Relaxed structures: Pm-3m KMgF3(100) on I4mm BaSrTi2O6(110) [perovskite (100)]

2 cells of KMgF3(100) on 1 of BaSrTi2O6(110), with [01-1] along [1-11]; the film is strained by +0.4% and −0.2% in the plane and +0.1% along its normal. The learned potential PET-MAD placed the film on the substrate, for up to three pairs of terminations. DFT then relaxed up to 6 Å on each side of the interface, with the rest of the substrate held and the rest of the film rigid, and the same atoms of each slab alone.

The interface (5 Ba, 30 F, 10 K, 10 Mg, 30 O, 5 Sr and 10 Ti atoms), relaxed in r2SCAN+rVV10:
100
Lattice="5.5915 0 0 -0.0288 5.5914 0 0 0 51.2" pbc="T T F"
O 4.052 1.434 6.824
O 1.283 1.476 6.831
O 1.266 4.208 6.819
O 4.03 4.243 6.837
Ti 2.86 0.03 6.937
Ti 0.057 2.826 6.935
Ba 5.584 0.033 8.738
Sr 2.8 2.828 8.658
O 2.732 0.042 8.795
O 5.501 2.837 8.794
Ti 2.846 0.019 10.788
O 1.296 1.448 10.779
O 4.104 1.436 10.761
Ti 0.034 2.813 10.788
O 1.292 4.233 10.777
O 4.089 4.256 10.767
O 2.739 0.049 12.733
Sr 5.584 0.007 12.733
Ba 2.758 2.819 12.733
O 5.528 2.852 12.733
O 1.331 1.457 14.705
O 4.134 1.45 14.71
Ti -0.013 2.795 14.705
O 1.324 4.246 14.7
O 4.112 4.253 14.705
Ti 2.768 5.59 14.705
Ba 5.568 0.024 16.677
O 2.747 0.056 16.677
Sr 2.774 2.803 16.677
O 5.521 2.845 16.677
O 1.331 1.457 18.649
O 4.134 1.45 18.643
Ti -0.013 2.795 18.649
O 4.112 4.253 18.649
Ti 2.768 5.59 18.649
O 1.324 4.246 18.654
O 2.74 0.047 20.611
Sr 5.581 0.006 20.593
Ba 2.756 2.818 20.597
O 5.53 2.856 20.611
O 4.14 1.45 22.589
O 1.334 1.454 22.589
Ti 5.567 2.789 22.606
O 1.332 4.244 22.593
O 4.118 4.252 22.593
Ti 2.758 5.586 22.606
Sr 2.759 2.805 24.41
Ba 5.562 0.024 24.522
O 2.753 0.062 24.53
O 5.526 2.837 24.531
Mg 2.756 0.039 26.534
Mg 5.537 2.834 26.534
F 1.366 1.453 26.591
F 4.129 1.455 26.594
F 1.355 4.215 26.589
F 4.115 4.217 26.587
F 2.756 0.038 28.543
F 5.537 2.837 28.543
K 5.551 0.04 28.573
K 2.741 2.836 28.564
Mg 2.756 0.039 30.527
F 1.35 1.436 30.531
F 4.148 1.436 30.531
Mg 5.537 2.835 30.527
F 1.336 4.233 30.532
F 4.133 4.234 30.532
F 2.756 0.039 32.512
K 5.552 0.039 32.512
K 2.741 2.835 32.512
F 5.537 2.835 32.512
Mg 2.756 0.039 34.49
F 1.351 1.437 34.49
F 4.146 1.437 34.49
Mg 5.537 2.835 34.49
F 1.336 4.233 34.49
F 4.132 4.233 34.49
F 2.756 0.039 36.468
K 5.552 0.039 36.468
K 2.741 2.835 36.468
F 5.537 2.835 36.468
Mg 2.756 0.039 38.446
F 1.351 1.437 38.446
F 4.146 1.437 38.446
Mg 5.537 2.835 38.446
F 1.336 4.233 38.446
F 4.132 4.233 38.446
F 2.755 0.041 40.431
K 5.549 0.038 40.42
K 2.739 2.834 40.42
F 5.536 2.836 40.431
Mg 2.754 0.04 42.423
F 1.35 1.439 42.407
F 4.146 1.437 42.406
Mg 5.535 2.836 42.423
F 1.336 4.233 42.406
F 4.132 4.234 42.407
K 5.552 0.042 44.325
K 2.742 2.837 44.325
F 2.754 0.041 44.401
F 5.535 2.837 44.401

The strained slab of Pm-3m KMgF3(100) alone (30 F, 10 K and 10 Mg atoms), relaxed in r2SCAN+rVV10:
50
Lattice="5.5915 0 0 -0.0288 5.5914 0 0 0 32" pbc="T T F"
F 4.146 1.441 7.049
F 1.337 4.234 7.048
F 1.352 1.438 7.061
F 4.13 4.231 7.062
Mg 2.757 0.041 7.169
Mg 5.538 2.837 7.168
K 5.552 0.041 9.046
K 2.743 2.836 9.048
F 2.756 0.04 9.107
F 5.537 2.835 9.106
Mg 2.757 0.038 11.085
F 1.35 1.435 11.076
F 4.146 1.437 11.076
Mg 5.538 2.834 11.085
F 1.337 4.232 11.077
F 4.132 4.232 11.076
F 2.756 0.038 13.063
K 5.552 0.038 13.063
K 2.742 2.834 13.063
F 5.538 2.834 13.063
Mg 2.756 0.038 15.041
F 1.351 1.436 15.041
F 4.147 1.436 15.041
Mg 5.538 2.834 15.041
F 1.337 4.232 15.041
F 4.133 4.232 15.041
F 2.756 0.038 17.019
K 5.552 0.038 17.019
K 2.742 2.834 17.019
F 5.538 2.834 17.019
Mg 2.756 0.038 18.997
F 1.351 1.436 18.997
F 4.147 1.436 18.997
Mg 5.538 2.834 18.997
F 1.337 4.232 18.997
F 4.133 4.232 18.997
F 2.755 0.04 20.982
K 5.55 0.037 20.971
K 2.74 2.833 20.971
F 5.537 2.835 20.982
Mg 2.755 0.039 22.974
F 1.351 1.438 22.958
F 4.147 1.436 22.957
Mg 5.536 2.835 22.974
F 1.337 4.232 22.957
F 4.132 4.233 22.958
K 5.553 0.041 24.876
K 2.742 2.837 24.876
F 2.754 0.04 24.951
F 5.536 2.836 24.951

The interface (5 Ba, 30 F, 10 K, 10 Mg, 30 O, 5 Sr and 10 Ti atoms), relaxed in r2SCAN+rVV10:
100
Lattice="5.5915 0 0 -0.0288 5.5914 0 0 0 51.2" pbc="T T F"
O 2.719 0.034 6.801
Ba 2.768 2.816 6.79
O 5.54 2.867 6.801
Sr 0 0.008 7.075
Ti 2.793 0.007 8.698
O 4.146 1.434 8.709
O 1.347 1.451 8.726
Ti -0.013 2.805 8.697
O 1.335 4.23 8.742
O 4.117 4.235 8.723
O 2.752 0.059 10.728
O 5.513 2.838 10.728
Ba 5.572 0.024 10.755
Sr 2.778 2.807 10.751
O 1.331 1.457 12.684
O 4.134 1.45 12.679
Ti -0.013 2.795 12.684
O 1.324 4.246 12.689
O 4.112 4.253 12.684
Ti 2.768 5.59 12.684
O 2.739 0.049 14.656
Sr 5.584 0.007 14.656
Ba 2.758 2.819 14.656
O 5.528 2.852 14.656
O 1.331 1.457 16.628
O 4.134 1.45 16.633
Ti -0.013 2.795 16.628
O 1.324 4.246 16.623
O 4.112 4.253 16.628
Ti 2.768 5.59 16.628
Ba 5.568 0.024 18.6
O 2.747 0.056 18.6
Sr 2.774 2.803 18.6
O 5.521 2.845 18.6
Ti 2.839 0.018 20.558
O 4.109 1.44 20.557
O 1.313 1.456 20.568
Ti 0.029 2.814 20.558
O 1.303 4.232 20.571
O 4.09 4.248 20.56
O 2.714 0.042 22.538
O 5.513 2.84 22.536
Sr 0.028 0.028 22.603
Ba 2.775 2.829 22.56
Ti 2.875 0.031 24.445
Ti 0.056 2.825 24.445
O 1.273 1.446 24.484
O 4.1 1.415 24.493
O 1.266 4.231 24.487
O 4.087 4.27 24.488
F 2.717 0.04 26.507
K 5.556 0.037 26.512
K 2.743 2.834 26.511
F 5.5 2.837 26.508
Mg 2.736 0.039 28.508
F 1.332 1.439 28.503
F 4.127 1.436 28.502
Mg 5.517 2.835 28.508
F 1.318 4.231 28.503
F 4.112 4.234 28.503
F 2.735 0.039 30.488
K 5.531 0.039 30.485
K 2.721 2.835 30.485
F 5.516 2.835 30.488
Mg 2.735 0.039 32.472
F 1.33 1.437 32.472
F 4.125 1.437 32.472
Mg 5.516 2.835 32.472
F 1.315 4.232 32.472
F 4.111 4.232 32.472
F 2.735 0.039 34.45
K 5.531 0.039 34.45
K 2.72 2.835 34.45
F 5.516 2.835 34.45
Mg 2.735 0.039 36.428
F 1.33 1.437 36.428
F 4.125 1.437 36.428
Mg 5.516 2.835 36.428
F 1.315 4.232 36.428
F 4.111 4.232 36.428
F 2.735 0.039 38.406
K 5.531 0.039 38.406
K 2.72 2.835 38.406
F 5.516 2.835 38.406
Mg 2.737 0.039 40.384
F 1.329 1.435 40.394
F 4.125 1.437 40.393
Mg 5.518 2.835 40.384
F 1.315 4.233 40.393
F 4.11 4.231 40.394
F 2.734 0.04 42.365
K 5.53 0.04 42.423
K 2.719 2.836 42.423
F 5.515 2.835 42.365
Mg 2.733 0.039 44.302
Mg 5.514 2.835 44.302
F 1.327 1.437 44.408
F 4.122 1.438 44.422
F 1.312 4.233 44.422
F 4.108 4.233 44.408

The strained slab of Pm-3m KMgF3(100) alone (30 F, 10 K and 10 Mg atoms), relaxed in r2SCAN+rVV10:
50
Lattice="5.5915 0 0 -0.0288 5.5914 0 0 0 32" pbc="T T F"
F 2.732 0.04 7.049
F 5.516 2.833 7.049
K 5.531 0.039 7.125
K 2.72 2.834 7.126
Mg 2.734 0.038 9.02
F 1.329 1.436 9.045
F 4.125 1.436 9.044
Mg 5.516 2.834 9.02
F 1.315 4.232 9.044
F 4.11 4.231 9.042
F 2.735 0.037 11.017
K 5.529 0.039 11.029
K 2.721 2.834 11.03
F 5.514 2.834 11.017
Mg 2.734 0.037 13.002
F 1.329 1.435 13.002
F 4.125 1.435 13.002
Mg 5.516 2.833 13.002
F 1.315 4.231 13.002
F 4.111 4.231 13.002
F 2.734 0.037 14.98
K 5.53 0.037 14.98
K 2.72 2.833 14.98
F 5.516 2.833 14.98
Mg 2.734 0.037 16.959
F 1.329 1.435 16.959
F 4.125 1.435 16.959
Mg 5.516 2.833 16.959
F 1.315 4.231 16.959
F 4.111 4.231 16.959
F 2.734 0.037 18.936
K 5.53 0.037 18.936
K 2.72 2.833 18.936
F 5.516 2.833 18.936
Mg 2.736 0.037 20.915
F 1.328 1.434 20.924
F 4.124 1.435 20.924
Mg 5.517 2.833 20.915
F 1.314 4.231 20.924
F 4.11 4.229 20.924
F 2.733 0.038 22.895
F 5.515 2.833 22.895
K 5.529 0.038 22.953
K 2.719 2.834 22.953
Mg 2.732 0.037 24.833
Mg 5.513 2.833 24.833
F 1.327 1.435 24.939
F 4.108 4.231 24.939
F 4.121 1.436 24.952
F 1.311 4.231 24.952

The interface (5 Ba, 30 F, 10 K, 10 Mg, 30 O, 5 Sr and 10 Ti atoms), relaxed in r2SCAN+rVV10:
100
Lattice="5.5915 0 0 -0.0288 5.5914 0 0 0 51.2" pbc="T T F"
O 2.719 0.034 6.732
Ba 2.768 2.816 6.722
O 5.54 2.867 6.732
Sr 0 0.008 7.007
Ti 2.793 0.007 8.63
O 4.146 1.434 8.641
Ti -0.013 2.805 8.629
O 1.347 1.451 8.657
O 1.335 4.23 8.673
O 4.117 4.235 8.655
Ba 5.572 0.024 10.687
O 2.752 0.059 10.66
Sr 2.778 2.807 10.682
O 5.513 2.838 10.66
O 1.331 1.457 12.616
O 4.134 1.45 12.611
Ti -0.013 2.795 12.616
O 1.324 4.246 12.621
O 4.112 4.253 12.616
Ti 2.768 5.59 12.616
O 2.739 0.049 14.588
Sr 5.584 0.007 14.588
Ba 2.758 2.819 14.588
O 5.528 2.852 14.588
O 1.331 1.457 16.559
O 4.134 1.45 16.564
Ti -0.013 2.795 16.559
O 1.324 4.246 16.554
O 4.112 4.253 16.559
Ti 2.768 5.59 16.559
Ba 5.568 0.024 18.531
O 2.747 0.056 18.531
Sr 2.774 2.803 18.531
O 5.521 2.845 18.531
Ti 2.836 0.003 20.488
O 4.119 1.439 20.499
O 1.32 1.469 20.488
Ti 0.026 2.799 20.488
O 1.299 4.244 20.513
O 4.082 4.244 20.481
O 2.716 0.054 22.468
Ba 2.773 2.809 22.513
O 5.514 2.865 22.469
Sr -0.001 5.573 22.554
O 1.252 1.453 24.301
O 4.119 4.335 24.3
Ti 0.035 2.73 24.359
Ti 2.83 5.538 24.359
O 1.309 4.263 24.544
O 4.091 1.495 24.557
F 2.667 0.13 26.44
F 5.449 2.925 26.44
Mg 4.017 1.567 26.647
Mg 1.206 4.365 26.637
F 5.432 0.16 26.826
F 2.623 2.955 26.819
K 1.232 1.559 28.627
F 4.026 1.559 28.625
F 1.218 4.354 28.622
K 4.012 4.355 28.628
F 2.638 0.16 30.602
F 5.433 0.16 30.615
Mg 4.028 1.558 30.61
F 2.624 2.956 30.616
F 5.42 2.955 30.602
Mg 1.218 4.354 30.609
K 1.233 1.558 32.593
F 4.029 1.558 32.593
F 1.218 4.353 32.593
K 4.014 4.353 32.593
F 2.638 0.16 34.571
F 5.434 0.16 34.571
Mg 4.029 1.558 34.571
F 2.624 2.955 34.571
F 5.419 2.955 34.571
Mg 1.218 4.353 34.571
K 1.233 1.558 36.549
F 4.029 1.558 36.549
F 1.218 4.353 36.549
K 4.014 4.353 36.549
F 2.638 0.16 38.527
F 5.434 0.16 38.527
Mg 4.029 1.558 38.527
F 2.624 2.955 38.527
F 5.419 2.955 38.527
Mg 1.218 4.353 38.527
K 1.23 1.556 40.5
F 4.028 1.559 40.511
F 1.218 4.355 40.511
K 4.012 4.352 40.5
F 2.638 0.16 42.487
F 5.434 0.161 42.488
Mg 4.027 1.558 42.504
F 2.623 2.957 42.488
F 5.419 2.956 42.487
Mg 1.217 4.354 42.504
K 1.233 1.56 44.405
K 4.015 4.356 44.405
F 4.026 1.559 44.481
F 1.216 4.355 44.481
